Relaxed structures from a DFT study of one Ru atom on free-standing graphene with a trivacancy

They can include metastable forms and reference structures, such as a clean host or a free molecule. Learned potentials proposed many of the starting structures, and made any amorphous part.

A slab (C69Ru, net moment 2 μB), relaxed in r2SCAN+rVV10:
70
Lattice="14.7285 0 0 -7.3642 12.7552 0 0 0 14" pbc="T T F"
C -0.002 1.562 6.809
C 7.363 9.975 6.794
C -4.951 10.09 6.819
C 4.948 10.09 6.822
C -6.201 10.744 6.758
C 6.199 10.743 6.76
C -1.205 2.283 6.863
C 1.201 2.281 6.866
C -1.218 3.701 6.868
C 1.215 3.701 6.872
C 3.667 3.678 6.929
C 11.058 3.679 6.923
C -2.451 4.403 6.894
C -0.001 4.417 6.857
C 2.448 4.403 6.899
C 4.896 4.379 6.935
C 7.363 4.373 6.949
C 9.829 4.38 6.93
C -2.457 5.822 6.884
C -0.001 5.837 6.864
C 2.454 5.822 6.89
C 4.9 5.795 6.911
C 7.363 5.79 6.925
C 9.825 5.795 6.905
C -3.687 6.525 6.889
C -1.23 6.541 6.871
C 1.227 6.541 6.875
C 3.684 6.525 6.896
C 6.13 6.491 6.91
C 8.596 6.491 6.906
C -3.697 7.95 6.874
C 3.693 7.95 6.881
C 6.131 7.904 6.895
C 8.594 7.904 6.891
C -1.234 7.959 6.883
C 1.232 7.96 6.886
C 7.363 8.572 6.908
C -4.93 8.652 6.853
C -2.471 8.665 6.883
C -0.001 8.667 6.899
C 2.468 8.665 6.888
C 4.927 8.652 6.859
C -2.484 10.085 6.916
C -0.001 10.085 6.936
C 2.481 10.085 6.92
C -3.719 10.788 6.914
C 3.717 10.789 6.917
C 4.861 0.145 6.997
C 7.363 0.141 6.986
C 9.865 0.145 6.997
C 2.421 1.546 6.962
C 12.303 1.548 6.96
C 4.887 1.554 6.991
C 7.363 1.556 6.992
C 9.839 1.554 6.99
C 3.658 2.256 6.957
C 6.128 2.258 6.984
C 8.598 2.258 6.983
C 11.067 2.257 6.954
C 6.13 3.67 6.959
C 8.595 3.671 6.957
C -1.241 10.787 6.951
C 1.238 10.787 6.953
C -3.777 12.209 7.003
C -1.251 12.198 6.978
C 1.249 12.198 6.979
C 3.774 12.209 7.005
C 2.339 0.148 7.058
C 12.388 0.149 7.061
Ru 7.36 12.357 7.242

A slab (C69Ru), relaxed in r2SCAN+rVV10:
70
Lattice="14.7285 0 0 -7.3642 12.7552 0 0 0 14" pbc="T T F"
C -0.002 1.56 6.807
C 7.363 9.974 6.798
C -4.951 10.089 6.821
C 4.948 10.088 6.82
C -6.201 10.743 6.76
C 6.198 10.742 6.76
C -1.205 2.281 6.861
C 1.201 2.28 6.862
C -1.218 3.7 6.867
C 1.215 3.7 6.869
C 3.667 3.677 6.927
C 11.058 3.677 6.925
C -2.451 4.402 6.894
C -0.001 4.416 6.853
C 2.448 4.402 6.896
C 4.896 4.378 6.936
C 9.829 4.378 6.934
C -2.457 5.821 6.885
C -0.002 5.835 6.86
C 2.454 5.82 6.886
C 4.9 5.794 6.912
C 7.363 5.788 6.932
C 9.825 5.794 6.911
C -3.687 6.524 6.893
C -1.23 6.539 6.869
C 1.227 6.539 6.87
C 3.684 6.524 6.894
C 6.13 6.49 6.915
C 8.596 6.49 6.914
C -3.697 7.949 6.877
C 3.693 7.948 6.879
C 6.131 7.903 6.899
C 8.594 7.903 6.898
C -1.235 7.958 6.88
C 1.232 7.958 6.88
C 7.363 8.57 6.915
C -4.93 8.651 6.858
C -2.471 8.663 6.882
C -0.001 8.665 6.894
C 2.468 8.663 6.883
C 4.927 8.651 6.859
C -2.484 10.084 6.913
C -0.001 10.084 6.93
C 2.481 10.084 6.913
C -3.72 10.787 6.912
C -1.241 10.785 6.946
C 1.238 10.785 6.946
C 3.717 10.787 6.912
C 4.86 0.144 6.993
C 7.363 0.14 6.981
C 9.865 0.144 6.993
C 2.421 1.545 6.959
C 12.304 1.546 6.958
C 4.887 1.553 6.988
C 7.363 1.555 6.99
C 9.839 1.553 6.988
C 3.658 2.255 6.954
C 6.128 2.257 6.984
C 8.598 2.257 6.984
C 11.067 2.255 6.953
C 6.13 3.669 6.961
C 8.595 3.669 6.961
C 7.363 4.372 6.954
C -3.777 12.208 7
C -1.251 12.196 6.973
C 1.249 12.197 6.973
C 3.774 12.208 7
C 2.339 0.147 7.056
C 12.387 0.147 7.057
Ru 7.36 12.356 7.241
